Relaxed structures from a DFT study of these cases:
- bis(ethylcyclopentadienyl)ruthenium adsorbed on a full inhibitor layer of pivalic acid (bound by tBuCOOH → C5H9O2* + ½ H2; 3.8 per nm²) on bare Ru(0001)
- the reaction Ru(EtCp)2 → C14H17Ru* + H* (by C-H scission; Ru(EtCp)2 = bis(ethylcyclopentadienyl)ruthenium) at a full inhibitor layer of pivalic acid (bound by tBuCOOH → C5H9O2* + ½ H2; 3.8 per nm²) on bare Ru(0001)
- the reaction [C5H9O2]* + Ru(EtCp)2 → EtCp* + [C5H9O2]Ru(EtCp)* (Ru(EtCp)2 = bis(ethylcyclopentadienyl)ruthenium) at a full inhibitor layer of pivalic acid (bound by tBuCOOH → C5H9O2* + ½ H2; 3.8 per nm²) on bare Ru(0001)
- bis(ethylcyclopentadienyl)ruthenium adsorbed on a full inhibitor layer of pivalic acid (bound by tBuCOOH → C5H9O2* + ½ H2; 3.8 per nm²), less one molecule per cell, on bare Ru(0001)
- the reaction Ru(EtCp)2 → C14H17Ru* + H* (by C-H scission; Ru(EtCp)2 = bis(ethylcyclopentadienyl)ruthenium) at a full inhibitor layer of pivalic acid (bound by tBuCOOH → C5H9O2* + ½ H2; 3.8 per nm²), less one molecule per cell, on bare Ru(0001)

They can include metastable forms and reference structures, such as a clean host or a free molecule. Learned potentials proposed many of the starting structures, and made any amorphous part.

A slab (C44H72O12Ru101), relaxed in r2SCAN+rVV10 with the first 50 atoms held:
229
Lattice="13.485 0 0 -6.7425 11.6784 0 0 0 30" pbc="T T F"
Ru 0 1.557 6
Ru 2.697 1.557 6
Ru 5.394 1.557 6
Ru 8.091 1.557 6
Ru 10.788 1.557 6
Ru -1.349 3.893 6
Ru 1.348 3.893 6
Ru 4.045 3.893 6
Ru 6.742 3.893 6
Ru 9.439 3.893 6
Ru -2.697 6.229 6
Ru 0 6.229 6
Ru 2.697 6.229 6
Ru 5.394 6.229 6
Ru 8.091 6.229 6
Ru -4.046 8.564 6
Ru -1.349 8.564 6
Ru 1.348 8.564 6
Ru 4.045 8.564 6
Ru 6.742 8.564 6
Ru -5.394 10.9 6
Ru -2.697 10.9 6
Ru 0 10.9 6
Ru 2.697 10.9 6
Ru 5.394 10.9 6
Ru 1.348 0.779 8.126
Ru 4.045 0.779 8.126
Ru 6.742 0.779 8.126
Ru 9.439 0.779 8.126
Ru 12.136 0.779 8.126
Ru 0 3.114 8.126
Ru 2.697 3.114 8.126
Ru 5.394 3.114 8.126
Ru 8.091 3.114 8.126
Ru 10.788 3.114 8.126
Ru -1.349 5.45 8.126
Ru 1.348 5.45 8.126
Ru 4.045 5.45 8.126
Ru 6.742 5.45 8.126
Ru 9.439 5.45 8.126
Ru -2.697 7.786 8.126
Ru 0 7.786 8.126
Ru 2.697 7.786 8.126
Ru 5.394 7.786 8.126
Ru 8.091 7.786 8.126
Ru -4.046 10.121 8.126
Ru -1.349 10.121 8.126
Ru 1.348 10.121 8.126
Ru 4.045 10.121 8.126
Ru 6.742 10.121 8.126
Ru 8.09 1.55 10.248
Ru 1.351 3.89 10.25
Ru 6.741 3.898 10.241
Ru -2.7 6.231 10.244
Ru 5.39 6.225 10.238
Ru 2.692 10.898 10.248
Ru -0.009 1.559 10.251
Ru 2.697 1.562 10.253
Ru 5.399 1.561 10.259
Ru 10.787 1.557 10.263
Ru -1.352 3.889 10.264
Ru 4.041 3.893 10.25
Ru 9.448 3.89 10.262
Ru -0.001 6.224 10.259
Ru 2.693 6.233 10.256
Ru 8.086 6.237 10.259
Ru -4.044 8.568 10.278
Ru -1.35 8.565 10.26
Ru 1.35 8.572 10.269
Ru 4.035 8.564 10.251
Ru 6.745 8.562 10.263
Ru -5.394 10.895 10.254
Ru -2.702 10.895 10.261
Ru 0.002 10.901 10.28
Ru 5.399 10.895 10.258
Ru 1.345 0.791 12.306
Ru 4.037 0.809 12.266
Ru 6.717 0.812 12.338
Ru 9.413 0.769 12.27
Ru 12.116 0.763 12.31
Ru 2.689 3.104 12.281
Ru 5.421 3.143 12.298
Ru 8.104 3.134 12.269
Ru 0.038 3.152 12.285
Ru -1.335 5.429 12.292
Ru 1.312 5.436 12.291
Ru 9.434 5.403 12.266
Ru 4.008 5.45 12.309
Ru 6.759 5.46 12.277
Ru 0.006 7.725 12.278
Ru -2.69 7.751 12.319
Ru 2.721 7.773 12.334
Ru 5.418 7.807 12.274
Ru -1.343 10.102 12.318
Ru 4.065 10.107 12.28
Ru 6.708 10.087 12.282
Ru -4.064 10.156 12.345
Ru 10.798 3.101 12.355
Ru 8.106 7.764 12.353
Ru 1.331 10.128 12.358
O 1.36 0.634 14.359
O 11.758 0.726 14.379
O 6.269 0.985 14.406
O 5.785 3.171 14.355
O 3.742 5.549 14.386
O -2.845 7.387 14.382
O 8.402 7.457 14.437
O 3.193 7.719 14.392
O -1.187 9.888 14.386
O 1.052 9.998 14.44
O 10.847 2.772 14.455
O -4.232 10.389 14.454
C 5.854 2.048 14.945
C -3.959 7.129 14.925
C 11.08 1.629 14.952
C 3.636 6.676 14.957
C -0.075 9.751 14.97
C -4.949 11.292 14.973
H 8.674 0.562 15.065
H 9.18 4.426 15.059
H -0.371 7.196 15.196
H 7.692 5.306 15.436
H 3.267 1.73 15.52
H 8.555 2.274 15.524
H 1.331 7.608 15.478
H 6.152 10.366 15.458
H 6.207 7.008 15.635
H 3.746 3.415 15.699
H 5.668 5.333 15.749
C 8.668 5.026 15.819
H -2.147 5.135 15.777
H 7.365 9.108 15.76
C 8.877 1.288 15.86
C 0.34 7.607 15.921
H 3.764 10.817 15.983
C 3.806 2.431 16.162
C 5.63 6.303 16.241
C 9.515 6.253 16.184
H 4.634 8.862 16.194
C 6.915 10.017 16.159
H -2.014 11.587 16.221
H -0.152 1.073 16.262
C 10.359 1.278 16.251
C 5.265 1.99 16.346
H -2.194 8.712 16.315
C -0.06 9.04 16.329
C 4.181 6.766 16.377
C -5.496 11.093 16.381
C -2.569 5.781 16.552
H 8.282 0.988 16.724
H 8.532 4.401 16.705
H -1.895 6.613 16.705
H 1.886 9.88 16.737
H 0.337 6.958 16.801
C 3.96 11.566 16.751
H 6.331 0.203 16.88
C 5.308 0.572 16.861
C 0.639 0.708 16.912
H 6.074 3.929 16.936
C 4.161 8.186 16.9
H -3.893 9.753 16.916
H 1.399 1.485 16.971
H 10.403 3.31 16.986
H 3.335 4.837 16.957
C -1.415 9.009 17.013
H 3.315 2.457 17.137
H 7.969 7.492 17.11
H 3.148 8.525 17.076
H 6.434 9.788 17.111
H 4.998 11.489 17.054
H 6.095 6.234 17.227
C 10.633 2.311 17.337
C 5.985 2.921 17.324
C 3.397 5.857 17.323
C 0.982 9.618 17.277
C 8.902 6.998 17.374
H -1.675 9.972 17.439
C -4.462 10.563 17.361
H -0.39 4.303 17.549
H -2.62 5.217 17.487
H 2.383 6.226 17.479
H 6.983 2.549 17.559
H 3.336 11.339 17.62
H 11.674 2.289 17.666
H -3.775 11.348 17.671
H -3.893 7.747 17.762
H 4.706 8.229 17.847
H -1.376 8.293 17.838
H 0.613 10.509 17.786
H 0.239 0.544 17.917
H 4.909 0.535 17.879
H 1.224 8.881 18.048
H 10.003 2.089 18.203
H 8.7 6.281 18.175
H 5.411 2.963 18.254
H 3.897 5.842 18.296
H -4.97 10.186 18.253
C 0.193 4.54 18.426
H 1.66 2.856 18.53
C 1.284 3.78 18.94
H -0.719 6.452 19.155
C 0.029 5.682 19.268
H 11.944 1.3 19.911
H 1.454 1.002 20.134
H 10.343 3.459 20.083
C 1.81 4.44 20.094
C 1.024 5.622 20.293
H 3.91 4.401 20.369
H -6.5 11.428 20.398
Ru -0.278 3.879 20.453
C 12.007 2.073 20.662
H 3.094 2.912 20.797
C 11.154 3.216 20.752
C 1.036 0.324 20.881
C 3.015 4.002 20.866
H 1.157 6.345 21.083
H -4.929 11.298 21.184
C -0.531 2.125 21.737
C -1.921 3.983 21.884
C 0.507 1.102 22.079
H -2.368 4.905 22.223
C 3.018 4.433 22.326
H 3.021 5.52 22.419
C -0.815 3.311 22.487
H 1.334 1.604 22.591
H 0.082 0.4 22.807
H 2.13 4.058 22.837
H 3.902 4.055 22.842
H -0.282 3.635 23.369

A slab (C44H72O12Ru101), relaxed in r2SCAN+rVV10 with the first 50 atoms held:
229
Lattice="13.485 0 0 -6.7425 11.6784 0 0 0 30" pbc="T T F"
Ru 0 1.557 6
Ru 2.697 1.557 6
Ru 5.394 1.557 6
Ru 8.091 1.557 6
Ru 10.788 1.557 6
Ru -1.349 3.893 6
Ru 1.348 3.893 6
Ru 4.045 3.893 6
Ru 6.742 3.893 6
Ru 9.439 3.893 6
Ru -2.697 6.229 6
Ru 0 6.229 6
Ru 2.697 6.229 6
Ru 5.394 6.229 6
Ru 8.091 6.229 6
Ru -4.046 8.564 6
Ru -1.349 8.564 6
Ru 1.348 8.564 6
Ru 4.045 8.564 6
Ru 6.742 8.564 6
Ru -5.394 10.9 6
Ru -2.697 10.9 6
Ru 0 10.9 6
Ru 2.697 10.9 6
Ru 5.394 10.9 6
Ru 1.348 0.779 8.126
Ru 4.045 0.779 8.126
Ru 6.742 0.779 8.126
Ru 9.439 0.779 8.126
Ru 12.136 0.779 8.126
Ru 0 3.114 8.126
Ru 2.697 3.114 8.126
Ru 5.394 3.114 8.126
Ru 8.091 3.114 8.126
Ru 10.788 3.114 8.126
Ru -1.349 5.45 8.126
Ru 1.348 5.45 8.126
Ru 4.045 5.45 8.126
Ru 6.742 5.45 8.126
Ru 9.439 5.45 8.126
Ru -2.697 7.786 8.126
Ru 0 7.786 8.126
Ru 2.697 7.786 8.126
Ru 5.394 7.786 8.126
Ru 8.091 7.786 8.126
Ru -4.046 10.121 8.126
Ru -1.349 10.121 8.126
Ru 1.348 10.121 8.126
Ru 4.045 10.121 8.126
Ru 6.742 10.121 8.126
Ru 8.09 1.55 10.248
Ru 4.041 3.893 10.25
Ru 6.742 3.898 10.241
Ru -2.7 6.231 10.243
Ru 5.389 6.225 10.237
Ru 2.692 10.898 10.248
Ru -0.01 1.558 10.251
Ru 2.697 1.562 10.253
Ru 5.399 1.561 10.259
Ru 10.787 1.557 10.263
Ru -1.352 3.889 10.264
Ru 1.351 3.89 10.25
Ru 9.448 3.89 10.262
Ru -0.001 6.224 10.259
Ru 2.693 6.232 10.256
Ru 8.086 6.237 10.259
Ru -4.044 8.568 10.278
Ru -1.35 8.565 10.26
Ru 1.35 8.572 10.27
Ru 4.035 8.564 10.251
Ru 6.745 8.562 10.264
Ru -5.394 10.895 10.254
Ru -2.701 10.895 10.261
Ru 0.003 10.9 10.28
Ru 5.399 10.895 10.258
Ru 1.344 0.791 12.306
Ru 4.037 0.808 12.267
Ru 6.717 0.812 12.338
Ru 9.413 0.769 12.27
Ru 12.114 0.764 12.31
Ru 2.689 3.104 12.281
Ru 5.421 3.143 12.296
Ru 8.104 3.134 12.269
Ru 0.038 3.151 12.285
Ru -1.334 5.43 12.292
Ru 1.312 5.435 12.291
Ru 4.009 5.449 12.309
Ru 9.434 5.403 12.265
Ru 6.76 5.46 12.277
Ru 0.006 7.725 12.278
Ru -2.689 7.751 12.318
Ru 2.721 7.771 12.334
Ru 5.418 7.808 12.274
Ru -1.342 10.102 12.319
Ru 4.065 10.106 12.279
Ru 6.708 10.087 12.282
Ru -4.064 10.156 12.345
Ru 10.798 3.101 12.355
Ru 8.107 7.764 12.354
Ru 1.332 10.129 12.36
O 1.346 0.624 14.358
O 11.747 0.725 14.379
O 6.264 0.99 14.405
O 5.785 3.176 14.352
O 3.763 5.548 14.387
O -2.839 7.388 14.38
O 8.409 7.451 14.437
O 3.194 7.713 14.389
O -1.185 9.89 14.387
O 1.053 10.004 14.444
O 10.84 2.772 14.455
O -4.234 10.387 14.453
C 5.848 2.053 14.941
C -3.951 7.127 14.926
C 11.072 1.63 14.954
C 3.646 6.674 14.956
C -0.074 9.757 14.973
C -4.958 11.285 14.971
H 8.65 0.574 15.101
H 9.182 4.424 15.068
H -0.345 7.2 15.207
H 7.698 5.309 15.45
H 3.262 1.694 15.496
H 8.556 2.292 15.542
H 1.35 7.629 15.501
H 6.143 10.348 15.455
H 6.212 7.072 15.648
H 3.709 3.39 15.663
H 5.709 5.385 15.741
H 7.364 9.096 15.75
C 8.675 5.027 15.829
H -2.141 5.128 15.771
C 8.871 1.306 15.885
C 0.356 7.621 15.936
H 3.738 10.823 15.98
C 3.783 2.41 16.135
C 5.647 6.348 16.243
C 9.528 6.253 16.186
H 4.579 8.884 16.203
C 6.909 10.001 16.154
H -2.002 11.585 16.22
H -0.164 1.058 16.26
C 10.358 1.283 16.258
C 5.247 1.995 16.337
H -2.191 8.707 16.308
C -0.06 9.052 16.336
C 4.187 6.774 16.376
C -5.506 11.08 16.378
C -2.555 5.778 16.547
H 8.542 4.405 16.717
H -1.878 6.609 16.692
C 3.951 11.565 16.75
H 8.285 1.025 16.762
H 0.351 6.976 16.819
H 1.874 9.915 16.761
H 6.334 0.226 16.887
C 5.307 0.58 16.862
C 0.625 0.693 16.911
H 5.999 3.955 16.927
C 4.122 8.191 16.903
H -3.9 9.743 16.909
H 1.384 1.471 16.974
H 10.423 3.312 17.001
H 3.459 4.808 16.983
C -1.42 9.011 17.011
H 4.993 11.476 17.038
H 3.284 2.437 17.106
H 7.994 7.502 17.119
H 3.098 8.497 17.073
H 6.431 9.764 17.106
H 6.108 6.277 17.231
C 10.653 2.309 17.344
C 5.943 2.943 17.313
C 3.427 5.84 17.317
C 0.969 9.642 17.292
H 2.383 6.137 17.416
C 8.923 7.001 17.379
H -1.69 9.972 17.434
C -4.468 10.553 17.355
H 6.955 2.603 17.541
H -0.394 4.316 17.549
H -2.602 5.219 17.485
H 3.337 11.342 17.625
H 11.698 2.282 17.66
H -3.78 11.34 17.66
H -3.865 7.743 17.766
H -1.38 8.296 17.837
H 0.584 10.527 17.799
H 0.223 0.526 17.914
H 4.902 0.542 17.876
H 4.659 8.248 17.855
H 1.213 8.907 18.064
H 10.033 2.087 18.218
H 5.374 2.965 18.247
H 8.717 6.284 18.179
H 3.883 5.894 18.31
H -4.971 10.178 18.25
C 0.199 4.545 18.421
H 1.671 2.866 18.487
C 1.298 3.782 18.914
H -0.698 6.455 19.172
C 0.047 5.681 19.273
H 11.994 1.273 19.926
H 1.489 0.995 20.084
H 10.372 3.411 20.133
C 1.84 4.435 20.064
H 3.945 4.385 20.297
C 1.057 5.615 20.282
H -6.436 11.403 20.394
Ru -0.24 3.867 20.452
C 12.064 2.046 20.675
H 3.129 2.903 20.745
C 1.104 0.316 20.848
C 11.2 3.179 20.784
C 3.057 3.994 20.812
H 1.207 6.338 21.069
H -4.841 11.306 21.133
C -0.458 2.106 21.734
C -1.866 3.946 21.91
C 0.598 1.095 22.056
C 3.091 4.429 22.27
H -2.323 4.856 22.265
H 3.102 5.516 22.36
H 1.432 1.607 22.544
C -0.743 3.286 22.494
H 0.198 0.392 22.797
H 3.982 4.047 22.771
H 2.211 4.061 22.8
H -0.207 3.607 23.374

A slab (C30H54O12Ru100), relaxed in r2SCAN+rVV10 with the first 50 atoms held:
196
Lattice="13.485 0 0 -6.7425 11.6784 0 0 0 25" pbc="T T F"
Ru 0 1.557 6
Ru 2.697 1.557 6
Ru 5.394 1.557 6
Ru 8.091 1.557 6
Ru 10.788 1.557 6
Ru -1.349 3.893 6
Ru 1.348 3.893 6
Ru 4.045 3.893 6
Ru 6.742 3.893 6
Ru 9.439 3.893 6
Ru -2.697 6.229 6
Ru 0 6.229 6
Ru 2.697 6.229 6
Ru 5.394 6.229 6
Ru 8.091 6.229 6
Ru -4.046 8.564 6
Ru -1.349 8.564 6
Ru 1.348 8.564 6
Ru 4.045 8.564 6
Ru 6.742 8.564 6
Ru -5.394 10.9 6
Ru -2.697 10.9 6
Ru 0 10.9 6
Ru 2.697 10.9 6
Ru 5.394 10.9 6
Ru 1.348 0.779 8.126
Ru 4.045 0.779 8.126
Ru 6.742 0.779 8.126
Ru 9.439 0.779 8.126
Ru 12.136 0.779 8.126
Ru 0 3.114 8.126
Ru 2.697 3.114 8.126
Ru 5.394 3.114 8.126
Ru 8.091 3.114 8.126
Ru 10.788 3.114 8.126
Ru -1.349 5.45 8.126
Ru 1.348 5.45 8.126
Ru 4.045 5.45 8.126
Ru 6.742 5.45 8.126
Ru 9.439 5.45 8.126
Ru -2.697 7.786 8.126
Ru 0 7.786 8.126
Ru 2.697 7.786 8.126
Ru 5.394 7.786 8.126
Ru 8.091 7.786 8.126
Ru -4.046 10.121 8.126
Ru -1.349 10.121 8.126
Ru 1.348 10.121 8.126
Ru 4.045 10.121 8.126
Ru 6.742 10.121 8.126
Ru 2.699 1.565 10.249
Ru 1.352 3.889 10.246
Ru 6.744 3.897 10.248
Ru -2.692 6.235 10.242
Ru 8.088 1.549 10.254
Ru -0.013 1.56 10.25
Ru 5.401 1.559 10.262
Ru 10.789 1.556 10.269
Ru -1.349 3.891 10.262
Ru 4.034 3.898 10.254
Ru 9.447 3.89 10.258
Ru -0.001 6.223 10.255
Ru 2.699 6.229 10.252
Ru 5.39 6.232 10.25
Ru 8.089 6.24 10.253
Ru -4.041 8.571 10.272
Ru -1.349 8.57 10.254
Ru 1.35 8.569 10.262
Ru 4.048 8.567 10.252
Ru 6.74 8.567 10.267
Ru -5.397 10.898 10.257
Ru -2.702 10.898 10.259
Ru 0.001 10.902 10.278
Ru 2.695 10.892 10.261
Ru 5.394 10.899 10.259
Ru 9.425 0.75 12.29
Ru 1.346 0.8 12.296
Ru 4.035 0.81 12.265
Ru 6.719 0.812 12.343
Ru 12.126 0.778 12.329
Ru 2.686 3.115 12.286
Ru 5.413 3.13 12.293
Ru 8.107 3.144 12.268
Ru 10.795 3.118 12.338
Ru 0.041 3.156 12.284
Ru -1.325 5.433 12.29
Ru 1.329 5.449 12.295
Ru 6.787 5.434 12.27
Ru 9.444 5.411 12.261
Ru 4.031 5.457 12.324
Ru 0.024 7.719 12.27
Ru -2.694 7.757 12.318
Ru 2.672 7.789 12.282
Ru 5.393 7.766 12.342
Ru 8.118 7.786 12.321
Ru -1.348 10.112 12.323
Ru 1.326 10.092 12.346
Ru 4.048 10.091 12.285
Ru 6.704 10.114 12.285
Ru -4.064 10.165 12.339
O 1.37 0.69 14.347
O 5.749 3.16 14.343
O 11.917 0.905 14.438
O 10.775 2.836 14.427
O 4.068 5.64 14.422
O -2.9 7.415 14.374
O 5.434 7.417 14.416
O 8.355 7.611 14.401
O 1.024 9.81 14.416
O -1.213 9.916 14.409
O -4.247 10.429 14.436
H 8.893 0.656 14.474
O 6.416 1.023 14.45
C 11.094 1.725 14.944
C -4.033 7.234 14.91
C 5.945 2.073 14.967
H 8.552 4.718 15.03
C 4.655 6.601 14.994
C -0.111 9.656 14.964
C -4.94 11.35 14.96
H 3.166 10.993 15.101
H -0.482 7.085 15.188
C 9.354 0.209 15.381
H 1.23 7.449 15.404
H 6.154 10.527 15.531
H -2.536 4.978 15.617
H 7.33 5.84 15.64
H 3.527 1.26 15.665
H 3.601 3.029 15.695
H 2.946 8.453 15.716
H 7.309 9.213 15.766
H 8.663 2.7 15.903
C 8.272 5.351 15.88
C 0.257 7.483 15.891
H 1.761 11.61 15.998
C 10.234 1.232 16.103
H 4.569 9.022 16.081
C 3.897 2.121 16.224
C 9.371 6.374 16.177
C 6.924 10.135 16.203
H -0.038 1.195 16.326
H -2.244 8.571 16.25
C -0.119 8.918 16.31
C 5.42 2.047 16.397
C -2.794 5.654 16.434
H 2.405 5.86 16.355
C 3.782 8.345 16.408
C -5.437 11.172 16.386
C 4.315 6.909 16.454
H -1.244 11.582 16.521
H 5.73 4.166 16.591
H -1.983 6.36 16.569
C 9.35 2.328 16.662
H 8.136 4.716 16.751
H 0.279 6.833 16.769
H -3.898 9.742 16.843
H 6.322 7.541 16.896
H 1.813 9.767 16.872
H 4.901 11.451 16.877
C 0.749 0.794 16.957
H 1.526 1.55 17.043
H 9.938 3.167 17.028
C 3.274 5.94 17.005
C -1.488 8.895 16.958
C 5.813 0.767 17.103
H 3.691 4.941 17.12
C 10.97 0.54 17.241
H 6.893 0.717 17.235
H 3.436 2.12 17.213
C 5.876 3.268 17.184
H 8.185 7.884 17.229
H 6.468 9.913 17.171
C 5.552 6.925 17.347
C 0.875 9.478 17.327
H -1.764 9.873 17.34
C -4.356 10.613 17.295
H -2.884 5.071 17.353
C 8.99 7.182 17.424
H 3.457 8.635 17.408
H 8.77 1.924 17.494
H 6.926 3.194 17.463
H 5.956 5.932 17.529
H -3.579 11.356 17.482
H 11.539 1.256 17.837
H -3.645 7.738 17.813
H -1.462 8.205 17.806
H 0.453 10.343 17.837
H 10.232 0.066 17.894
H 0.349 0.6 17.954
H 2.946 6.286 17.99
H 5.347 0.722 18.092
H 5.287 3.35 18.101
H 1.081 8.716 18.083
H 8.655 6.489 18.2
H 5.284 7.362 18.314
H -4.791 10.325 18.255

A slab (C44H72O12Ru101), relaxed in r2SCAN+rVV10 with the first 50 atoms held:
229
Lattice="13.485 0 0 -6.7425 11.6784 0 0 0 30" pbc="T T F"
Ru 0 1.557 6
Ru 2.697 1.557 6
Ru 5.394 1.557 6
Ru 8.091 1.557 6
Ru 10.788 1.557 6
Ru -1.349 3.893 6
Ru 1.348 3.893 6
Ru 4.045 3.893 6
Ru 6.742 3.893 6
Ru 9.439 3.893 6
Ru -2.697 6.229 6
Ru 0 6.229 6
Ru 2.697 6.229 6
Ru 5.394 6.229 6
Ru 8.091 6.229 6
Ru -4.046 8.564 6
Ru -1.349 8.564 6
Ru 1.348 8.564 6
Ru 4.045 8.564 6
Ru 6.742 8.564 6
Ru -5.394 10.9 6
Ru -2.697 10.9 6
Ru 0 10.9 6
Ru 2.697 10.9 6
Ru 5.394 10.9 6
Ru 1.348 0.779 8.126
Ru 4.045 0.779 8.126
Ru 6.742 0.779 8.126
Ru 9.439 0.779 8.126
Ru 12.136 0.779 8.126
Ru 0 3.114 8.126
Ru 2.697 3.114 8.126
Ru 5.394 3.114 8.126
Ru 8.091 3.114 8.126
Ru 10.788 3.114 8.126
Ru -1.349 5.45 8.126
Ru 1.348 5.45 8.126
Ru 4.045 5.45 8.126
Ru 6.742 5.45 8.126
Ru 9.439 5.45 8.126
Ru -2.697 7.786 8.126
Ru 0 7.786 8.126
Ru 2.697 7.786 8.126
Ru 5.394 7.786 8.126
Ru 8.091 7.786 8.126
Ru -4.046 10.121 8.126
Ru -1.349 10.121 8.126
Ru 1.348 10.121 8.126
Ru 4.045 10.121 8.126
Ru 6.742 10.121 8.126
Ru -2.698 6.233 10.24
Ru 0 6.22 10.247
Ru 5.391 6.221 10.236
Ru -1.347 8.57 10.247
Ru 1.354 8.575 10.249
Ru 4.041 8.567 10.243
Ru -5.393 10.893 10.242
Ru -2.697 10.901 10.25
Ru 2.694 10.897 10.244
Ru -0.011 1.571 10.269
Ru 2.699 1.563 10.259
Ru 5.399 1.563 10.267
Ru 8.088 1.554 10.251
Ru 10.794 1.558 10.269
Ru -1.353 3.886 10.258
Ru 1.334 3.884 10.269
Ru 4.048 3.887 10.277
Ru 6.74 3.892 10.251
Ru 9.449 3.887 10.261
Ru 2.697 6.232 10.261
Ru 8.082 6.233 10.25
Ru -4.04 8.562 10.256
Ru 6.744 8.562 10.256
Ru 0.002 10.908 10.27
Ru 5.399 10.902 10.257
Ru 1.361 0.736 12.295
Ru 4.045 0.791 12.267
Ru 6.724 0.814 12.34
Ru 9.428 0.756 12.278
Ru 12.13 0.767 12.33
Ru 2.681 3.106 12.324
Ru 5.422 3.133 12.333
Ru 8.111 3.139 12.268
Ru 9.428 5.407 12.256
Ru -1.35 5.489 12.299
Ru 1.329 5.48 12.286
Ru 4.027 5.466 12.307
Ru 6.755 5.451 12.275
Ru 0.014 7.723 12.256
Ru -2.683 7.75 12.301
Ru 2.725 7.789 12.315
Ru 5.417 7.807 12.266
Ru 8.107 7.764 12.322
Ru -4.043 10.125 12.301
Ru -1.349 10.116 12.307
Ru 1.321 10.099 12.314
Ru 4.077 10.111 12.273
Ru 6.712 10.087 12.272
Ru 10.763 3.082 12.388
Ru 0.119 3.152 12.445
H -1.242 3.969 13.276
O 1.344 0.384 14.333
O 1.011 9.759 14.342
H 8.884 0.643 14.442
O 11.924 0.823 14.444
O 6.477 1.021 14.445
O 5.63 3.097 14.421
O 3.681 5.61 14.371
O -2.852 7.366 14.363
O 8.398 7.46 14.383
O 3.21 7.801 14.376
O -1.222 9.91 14.391
O -4.132 10.219 14.38
O 10.637 2.663 14.487
H 2.116 3.011 14.468
C 1.013 3.224 14.461
H 0.577 2.269 14.76
C 3.635 6.749 14.931
C -3.976 7.102 14.879
C -0.111 9.621 14.916
C -4.906 11.058 14.921
C 11.057 1.575 14.981
C 5.947 2.02 15.009
H 9.044 4.348 14.988
H 3.081 10.878 14.966
H -0.444 7.073 15.113
H 7.625 5.381 15.186
C 9.309 0.098 15.309
H -0.227 4.801 15.29
H 1.268 7.439 15.379
H 6.201 10.141 15.411
C 0.715 4.307 15.535
H 1.487 5.075 15.499
H 6.207 7.174 15.453
H -2.308 4.991 15.557
H 5.737 5.478 15.556
H 7.379 8.842 15.633
H 3.68 0.977 15.654
C 8.523 5.022 15.674
C 0.283 7.455 15.837
H 3.549 2.72 15.924
H 1.699 11.489 15.89
C 10.236 1 16.128
C 9.451 6.17 16.091
C 5.698 6.435 16.073
C 6.97 9.742 16.082
H 8.637 2.445 16.178
H -2.192 8.573 16.231
H -0.064 0.749 16.342
C 3.961 1.795 16.324
C 4.242 6.813 16.322
C -0.08 8.887 16.259
H 4.372 8.976 16.286
C -5.415 10.781 16.318
C -2.673 5.579 16.401
C 5.485 1.883 16.459
H -0.993 11.436 16.455
H 8.238 4.454 16.557
H -1.935 6.335 16.648
H 1.916 9.612 16.624
H 4.88 11.096 16.635
H 3.635 4.797 16.692
H 0.273 6.79 16.705
H -3.864 9.361 16.747
C 9.395 2.041 16.845
H 5.658 4.015 16.839
C 0.743 0.343 16.941
H -1.574 3.22 16.933
C 0.581 3.74 16.943
C -1.431 8.878 16.941
H 6.226 6.35 17.024
C 4.146 8.172 16.983
H 6.505 9.494 17.038
C 10.973 0.13 17.131
C 5.997 0.607 17.084
H 1.499 1.113 17.055
H 8.022 7.458 17.148
H 7.076 0.646 17.212
H 9.985 2.872 17.229
C 3.589 5.758 17.197
C 1.003 9.433 17.18
C -4.337 10.213 17.216
H 3.524 1.604 17.305
C 5.866 3.073 17.333
H -2.765 4.921 17.266
C 8.914 6.869 17.345
H -1.694 9.853 17.338
H 2.544 5.994 17.412
H 3.155 8.334 17.389
H -3.571 10.961 17.426
C -0.632 3.182 17.454
H 6.923 3.043 17.599
H 8.897 1.567 17.694
H 0.693 10.353 17.674
H 3.492 11.25 17.714
H 11.571 0.725 17.816
H -3.817 7.528 17.775
H -1.422 8.175 17.774
H 4.855 8.217 17.814
H 0.359 0.094 17.931
C 1.584 3.449 17.932
H 2.622 3.713 17.882
H 1.229 8.708 17.961
H 5.542 0.467 18.069
H 4.124 5.68 18.148
H 8.667 6.107 18.089
H -4.777 9.897 18.165
H 5.288 3.035 18.261
C -0.378 2.511 18.688
H 0.198 7.529 18.842
C 1.01 2.668 18.98
Ru 0.053 4.569 19.039
H -2.244 6.418 19.143
H -1.096 1.977 19.291
C -0.052 6.72 19.503
C -1.345 6.144 19.672
H 2.651 6.976 19.699
H 1.536 2.263 19.832
H 3.176 4.55 20.153
C 0.864 6.085 20.397
C 2.295 6.472 20.602
C -1.242 5.145 20.683
C 3.215 5.305 20.941
H -2.044 4.518 21.041
C 0.115 5.107 21.129
H 4.248 5.641 21.051
H 2.345 7.217 21.406
H 0.509 4.441 21.883
H 2.922 4.826 21.877
